Relaxed structures from a DFT study of interstitial H near the interface of amorphous Al2O3 on amorphous In3GaZn2O8

They can include metastable forms and reference structures, such as a clean host or a free molecule. Learned potentials proposed many of the starting structures, and made any amorphous part.

A periodic cell (Al104Ga20HIn60O316Zn40, charge +1), relaxed in HSE06:
541
Lattice="11 11 0 -11 11 0 0 0 26.1985" pbc="T T T"
O -3.464 9.465 0.245
O 7.537 9.464 0.247
O 0.327 10.056 0.205
O 0.331 21.06 0.206
In -2.756 3.521 0.398
In -2.751 14.52 0.395
O -5.469 7.181 0.61
O 5.531 7.178 0.613
In 2.582 3.749 0.658
In 2.583 14.749 0.657
Zn -4.075 11.224 0.803
Zn 6.924 11.224 0.801
Zn -7.399 11.337 0.77
Zn 3.599 11.334 0.772
O -1.759 5.167 1.028
Ga -5.26 5.3 1.043
O -1.755 16.166 1.026
Ga -5.258 16.296 1.047
In 3.464 7.461 1.095
O 1.311 7.707 1.138
In -1.62 9.088 1.077
O -5.005 14.194 1.14
O 5.994 14.195 1.139
In 3.465 18.464 1.097
O 1.314 18.708 1.138
In -1.619 20.088 1.081
O 3.87 5.218 1.417
In 0.098 6.008 1.417
O 3.87 16.22 1.416
In 0.104 17.007 1.417
Zn 0.057 2.413 1.613
Zn 0.06 13.415 1.611
O -1.814 2.256 1.712
O -7.73 9.671 1.747
O 3.27 9.666 1.748
O -1.811 13.255 1.71
Zn -9.667 9.709 1.948
Zn 1.332 9.705 1.949
O -7.699 13.033 1.921
O 3.303 13.03 1.921
O 1.052 3.969 2.278
O 1.053 14.974 2.273
O -1.542 7.489 2.405
O -5.144 11.128 2.433
O 5.859 11.126 2.432
O -1.534 18.486 2.405
O -2.143 10.495 2.579
O 8.859 10.494 2.581
O -10.134 11.793 2.573
O 0.867 11.791 2.567
Zn -2.537 5.727 2.724
Zn -2.531 16.725 2.722
O -4.476 5.666 2.756
In -5.639 13.128 2.772
In 5.362 13.126 2.772
O -4.47 16.665 2.756
O -7.081 7.264 3.153
O 3.91 7.257 3.151
Zn 4.124 5.169 3.419
Zn 4.13 16.167 3.417
Zn -2.125 2.704 3.542
Ga -0.669 11.086 3.49
Ga 10.33 11.086 3.497
Ga -8.652 12.536 3.476
Ga 2.35 12.529 3.476
Zn -2.12 13.705 3.541
O 0.565 6.495 3.612
In -6.738 9.441 3.579
O 0.249 9.437 3.636
In 4.254 9.431 3.585
O 0.578 17.499 3.616
O 0.252 20.437 3.634
O -1.564 4.49 4.025
O -3.836 12.956 3.954
O 7.162 12.954 3.957
O -1.557 15.49 4.023
Ga -0.801 7.732 4.112
Ga -0.792 18.73 4.112
O -4.866 8.932 4.2
O 6.131 8.922 4.197
In -3.744 10.698 4.154
In 7.253 10.691 4.152
O -6.268 14.502 4.183
O 4.73 14.497 4.185
In 0.642 4.431 4.312
Zn 2.31 7.093 4.29
O -7.486 11.338 4.294
O 3.509 11.327 4.297
In 0.653 15.431 4.311
Zn 2.326 18.095 4.301
O -0.961 1.47 4.618
In -4.579 6.904 4.583
In 6.426 6.898 4.584
O -0.963 12.466 4.615
O 2.664 5.261 4.837
O 2.675 16.261 4.836
O 1.772 2.573 4.893
O 1.769 13.57 4.884
O -2.467 7.135 5
O -2.459 18.133 4.998
O -8.051 8.695 5.239
O 2.934 8.682 5.235
Zn 1.179 9.482 5.388
Zn 1.189 20.485 5.377
O -2.202 10.167 5.605
O 8.805 10.164 5.599
In -4.689 13.887 5.612
In 6.305 13.877 5.619
O -4.155 4.992 5.684
O -4.145 15.996 5.687
O -0.174 8.099 5.895
O -0.165 19.102 5.896
Zn -6.684 11.514 6.044
O -4.67 11.494 5.996
O 6.333 11.48 5.991
In -2.05 4.984 6.051
Zn 4.316 11.491 6.05
In -2.039 15.982 6.051
In 3.104 3.874 6.215
In 3.119 14.864 6.208
O 0.1 4.85 6.29
O 5.166 6.935 6.279
O -5.813 6.966 6.292
O 0.108 15.85 6.287
Zn 1.16 1.585 6.522
In -1.853 12.043 6.479
In 9.144 12.04 6.479
Zn 1.159 12.578 6.52
O -6.485 13.401 6.614
O 4.513 13.377 6.613
O -2.889 2.942 6.75
In -2.138 8.403 6.83
O -2.888 13.946 6.751
In -2.131 19.398 6.826
O 1.185 10.645 6.879
O -9.821 10.652 6.865
Zn 0.363 6.573 7.061
In 3.87 8.234 7.125
In -7.108 8.275 7.13
Zn 0.372 17.571 7.057
Zn -5.153 5.469 7.313
Zn -5.141 16.468 7.317
O -0.401 1.996 7.505
O -0.402 12.996 7.508
O -1.667 6.418 7.638
O -6.704 10.322 7.633
O 4.312 10.256 7.61
O -1.657 17.415 7.637
O 2.119 13.819 7.744
O 2.121 2.825 7.772
O 1.778 7.746 7.873
O 1.781 18.759 7.862
O 7.17 8.726 7.974
O -3.823 8.76 7.996
In 6.431 10.744 7.992
In -4.569 10.766 8.002
O 4.165 4.709 8.102
O 4.166 15.704 8.081
Ga 0.94 9.458 8.229
Ga 0.923 20.457 8.203
O 8.347 11.548 8.392
O -2.653 11.564 8.397
In 3.994 13.528 8.699
In -6.98 13.551 8.693
O -0.819 9.159 8.795
In -3.21 13.769 8.847
In 7.76 13.765 8.841
O -0.82 20.149 8.796
O -4.185 4.804 8.921
O -5.054 12.727 8.947
O 5.941 12.699 8.926
O -4.181 15.817 8.929
In 0.354 2.984 9.108
In 0.374 14.002 9.097
Zn -2.384 5.59 9.242
O -6.644 8.052 9.229
Zn -2.36 16.588 9.247
O 4.329 7.983 9.254
O -1.57 3.833 9.707
O -1.557 14.836 9.7
Zn 2.298 7.492 9.83
O 1.826 9.632 9.848
O -9.169 9.658 9.813
Zn 2.274 18.5 9.8
In 6.558 8.136 9.871
In -4.464 8.164 9.883
In -7.055 10.125 9.87
In 3.956 10.086 9.852
O 3.28 12.042 9.971
O -7.764 12.123 10.043
In 4.806 16.2 10.045
In 4.829 5.207 10.05
O -4.954 10.198 10.188
O 6.064 10.151 10.167
In -1.71 11.078 10.162
In 9.238 11.078 10.179
Ga -0.869 8.059 10.328
Ga -0.858 19.061 10.34
O -0.157 1.31 10.36
O 1.782 3.723 10.449
O -2.512 7.197 10.402
O -0.118 12.316 10.354
O 1.8 14.769 10.383
O -2.503 18.196 10.408
O 0.512 6.908 10.591
O 0.521 17.928 10.631
Zn -9.549 11.369 10.677
Zn 1.533 11.438 10.667
O 4.591 14.255 10.713
O -6.41 14.28 10.762
Zn -5.013 12.647 10.941
O -3.017 12.67 10.88
Zn 5.927 12.65 10.926
O 7.942 12.673 10.877
O 3.196 17.315 11.044
O 3.176 6.238 11.134
O -5.016 6.518 11.123
O 5.989 6.519 11.142
O -1.168 9.511 11.515
Ga -8.032 13.625 11.457
O -1.163 20.525 11.521
Ga 2.958 13.82 11.572
In 1.329 5.327 11.784
In 1.4 16.338 11.84
In -1.825 2.979 11.854
In -1.756 13.955 11.859
O -7.299 9.544 12.016
O 3.709 9.522 12.018
Zn -3.17 6.417 12.144
Zn -3.132 17.403 12.152
In -6.544 7.484 12.284
In 4.475 7.497 12.29
O -8.973 12.266 12.322
O 2.103 12.346 12.309
O -0.197 4.01 12.419
O -0.144 14.99 12.427
O -3.073 4.551 12.609
O -3.024 15.54 12.592
O -4.797 8.548 12.712
O 6.213 8.56 12.735
O -5.675 12.226 12.688
O 5.331 12.221 12.696
Zn -5.497 10.335 12.797
Zn 5.51 10.341 12.813
O 2.885 15.146 12.843
O 2.855 3.859 13.017
O -1.037 1.434 13.319
Ga -1.093 8.967 13.297
O -0.967 12.413 13.316
Ga -1.095 19.968 13.305
O -2.328 7.589 13.499
O -2.323 18.593 13.505
Ga 0.758 1.369 13.605
H 2.193 3.448 13.624
Ga 0.852 12.449 13.611
O 0.615 8.363 13.708
In -8.549 9.448 13.67
In 2.45 9.434 13.659
O 0.61 19.392 13.737
O 0.917 5.643 13.957
O 3.412 7.495 14.013
O 0.869 16.686 13.996
O 3.4 18.532 14.009
Al -0.092 4.232 14.143
Ga -5.08 13.042 14.198
Ga 5.872 13.048 14.216
O -5.278 14.895 14.174
O 5.65 14.891 14.241
Al -0.038 15.22 14.151
Al -3.517 4.222 14.284
Al -3.434 15.218 14.278
Zn 3.98 4.56 14.416
Zn 3.821 15.485 14.389
O -3.283 13.415 14.466
O 7.676 13.429 14.473
O 0.999 2.908 14.644
In -3.895 8.512 14.591
In 7.121 8.524 14.606
O -9.684 10.943 14.595
O 1.349 10.95 14.564
O -4.647 10.466 14.676
O 6.36 10.476 14.695
O 0.944 13.891 14.747
O -1.574 9.932 14.82
O 9.416 9.942 14.825
Al 0.753 7.066 14.915
Al 0.734 18.095 14.946
O -1.572 4.513 15.027
O -1.561 15.502 15.01
In -1.847 12.082 15.216
In 9.082 12.078 15.219
O -3.741 5.699 15.358
O -3.719 16.7 15.359
O -7.945 9.387 15.726
O 3.056 9.373 15.714
O -0.788 7.244 15.827
O 4.072 5.784 15.938
Al -2.052 5.988 15.949
Al -7.374 7.634 15.86
Al 3.638 7.636 15.865
O -5.387 7.684 15.949
O -5.741 12.59 15.921
O 5.232 12.579 15.939
O 4.037 16.776 15.921
O -0.809 18.262 15.857
O 5.626 7.694 15.96
Al -2.027 16.963 15.951
O 1.919 6.858 16.186
O 1.906 17.883 16.211
O 3.029 3.54 16.25
Al -1.226 8.95 16.29
Al -9.18 10.529 16.294
Al 1.823 10.527 16.271
Al -4.849 11.073 16.295
Al 6.132 11.075 16.312
O 3.004 14.538 16.295
Al -1.236 19.97 16.308
Al -5.245 5.858 16.405
Al 5.794 5.881 16.423
Al 1.23 2.655 16.452
Al 1.222 13.652 16.512
O -0.605 2.107 16.594
O -2.914 8.444 16.607
O 8.076 8.499 16.629
Al 2.37 5.19 16.706
O -0.617 13.075 16.686
Al 2.362 16.202 16.71
O -3.168 11.407 16.789
O 7.814 11.417 16.808
O 0.286 9.716 16.932
O 2.048 12.148 16.883
O -8.952 12.166 16.875
O 0.278 20.729 16.95
O 0.661 4.317 16.988
Al -6.45 13.878 16.959
Al 4.532 13.879 16.969
O 0.638 15.326 17.042
O -5.253 15.192 17.219
O 5.735 15.184 17.227
Al -1.215 3.594 17.375
O -5.505 9.853 17.388
O 5.485 9.856 17.407
Al -1.219 14.583 17.412
O -2.108 5.173 17.522
Al -4.463 8.28 17.487
Al 6.542 8.3 17.503
O -2.112 16.161 17.526
O -2.956 13.891 17.841
O 8.055 13.899 17.821
O -7.167 7.766 17.863
O 3.829 7.758 17.863
O -4.384 6.416 17.963
O -4.372 17.429 17.975
Al -3.731 4.469 18.108
Al -3.728 15.461 18.122
O -8.418 10.282 18.204
O 2.581 10.267 18.209
Al -6.922 9.42 18.337
Al -3.086 12.235 18.347
Al 4.072 9.41 18.351
Al 7.905 12.252 18.36
O 2.531 5.312 18.454
O 4.194 13.047 18.463
O -6.797 13.053 18.451
O 2.529 16.323 18.459
Al 0.824 9.635 18.673
Al 2.531 12.146 18.716
Al -8.462 12.16 18.714
Al 0.821 20.64 18.688
O 1.427 2.596 18.821
O 1.419 13.592 18.805
Al 2.692 6.973 18.959
Al 2.693 17.982 18.958
Al 1.1 4.384 19.109
Al 1.091 15.391 19.094
O -0.794 3.513 19.166
O 1.314 8.015 19.16
O -4.195 8.56 19.24
O -4.54 11.629 19.159
O 6.457 11.639 19.171
O -0.803 14.514 19.198
O 1.316 19.024 19.173
O 6.804 8.568 19.256
O -0.854 9.114 19.277
O -0.857 20.119 19.288
O 0.03 5.772 19.442
O -1.673 11.902 19.363
O 9.329 11.912 19.359
Al -0.117 12.869 19.545
O 0.025 16.778 19.454
Al -0.113 1.875 19.552
O -10.219 11.231 19.568
O 0.782 11.225 19.56
Al -3.804 6.829 19.691
Al -3.801 17.836 19.703
O -3.511 4.768 19.863
Al -1.579 5.063 19.947
Al -0.35 7.459 19.908
O -3.512 15.774 19.873
Al -0.351 18.464 19.918
O -2.089 6.831 20.022
Al -5.93 12.575 19.968
Al 5.059 12.577 19.977
Al -1.578 16.068 19.964
O -2.09 17.836 20.037
O -6.49 9.395 20.129
O 4.507 9.39 20.139
Al -4.642 10.021 20.282
Al 6.355 10.027 20.294
Al -1.531 10.375 20.263
Al 9.465 10.385 20.267
O -7.655 11.914 20.392
O 3.333 11.908 20.402
O 3.415 6.802 20.552
O 3.416 17.805 20.552
O 1.819 4.342 20.915
O -5.085 6.422 20.872
O 5.913 6.424 20.878
O 1.819 15.338 20.908
O -5.104 13.871 20.969
O 5.895 13.87 20.974
O -3.046 10.237 21.055
O 7.952 10.251 21.064
O 0.429 1.928 21.285
Al -6.195 7.799 21.293
Al 4.805 7.801 21.297
O 0.433 12.922 21.279
Al -4.883 15.67 21.33
Al 6.115 15.669 21.328
O -5.445 11.404 21.379
O 5.546 11.404 21.386
Al -7.222 10.518 21.474
Al 3.773 10.514 21.481
Al -10.065 11.213 21.477
Al 0.938 11.209 21.469
O -1.179 4.654 21.624
O 0.132 7.448 21.62
O 2.06 9.845 21.552
O -8.937 9.853 21.551
O -1.181 15.66 21.638
O 0.13 18.455 21.63
Al 2.925 5.528 21.659
O -0.607 10.429 21.739
O 10.39 10.434 21.744
Al 2.922 16.525 21.651
O -4.859 8.83 21.95
O 6.141 8.832 21.956
Al 1.352 3.124 22.101
Al 1.352 14.122 22.094
O 4.339 4.6 22.221
O 4.337 15.6 22.219
Al -4.51 12.714 22.303
Al 6.489 12.712 22.308
Al 1.674 8.176 22.393
Al 1.677 19.179 22.393
Al 0.084 5.778 22.52
Al 0.086 16.78 22.529
O -7.401 8.29 22.581
O 3.598 8.285 22.584
Al -3.472 9.607 22.643
Al 7.527 9.61 22.649
O -2.853 13.318 22.696
O 8.147 13.319 22.697
O -3.842 4.876 22.834
O 1.857 6.327 22.81
O -3.843 15.876 22.838
O 1.86 17.328 22.806
Al -2.196 4.132 22.983
O -8.263 13.437 23.018
O 2.736 13.434 23.018
Al -2.199 15.126 22.988
O 0.609 4.07 23.34
O -7.039 10.941 23.284
O 3.955 10.935 23.289
O 0.614 15.068 23.338
Al -0.584 10.009 23.43
O -10.003 11.436 23.434
O 0.994 11.43 23.434
Al -0.588 21.007 23.433
O -2.059 8.917 23.46
Al -6.878 14.416 23.522
Al 4.119 14.416 23.521
O -2.06 19.917 23.464
O -3.995 11.104 23.557
O 7 11.105 23.559
O -1.231 5.904 23.745
O -5.438 13.399 23.69
O 5.56 13.401 23.691
O -1.221 16.906 23.761
O 0.707 8.816 23.859
Al -8.371 11.874 23.88
Al 2.624 11.873 23.882
O 0.711 19.823 23.86
O -6.031 6.453 24.089
O 4.968 6.45 24.092
Al -4.487 5.775 24.238
Al -6.898 7.918 24.211
Al 4.102 7.916 24.214
Al -4.487 16.775 24.242
Al -5.611 10.817 24.335
Al 5.385 10.814 24.337
Al -2.477 12.519 24.257
Al 8.53 12.529 24.259
Al -1.798 7.396 24.405
Al -1.797 18.397 24.411
O -1.675 3.372 24.605
O -1.194 11.328 24.561
O 9.808 11.331 24.561
O -1.674 14.371 24.605
O -3.489 7.131 24.833
O -5.654 9.113 24.804
O 5.344 9.111 24.809
O -3.489 18.131 24.837
Al 0.06 3.827 24.972
Al 0.061 14.829 24.969
O 2.777 8.05 25.349
O -7.008 14.388 25.305
O 3.991 14.389 25.305
O 2.779 19.053 25.348
Al 0.513 0.592 25.353
Al 0.509 11.591 25.355
O -4.424 4.636 25.59
Al 0.976 8.406 25.62
O -8.669 11.607 25.552
O 2.327 11.605 25.554
O -3.559 12.794 25.647
O 7.441 12.795 25.646
Al -5.331 13.582 25.593
Al 5.666 13.58 25.592
O -4.423 15.633 25.591
Al 0.978 19.41 25.621
O -0.783 7.777 25.787
Al -4.498 8.221 25.812
Al 6.501 8.22 25.816
O -5.829 11.762 25.826
O 5.17 11.761 25.828
O -0.782 18.784 25.79
O 0.432 2.308 25.855
O 0.432 13.309 25.853
O 1.006 4.919 25.983
O 1.009 15.92 25.98
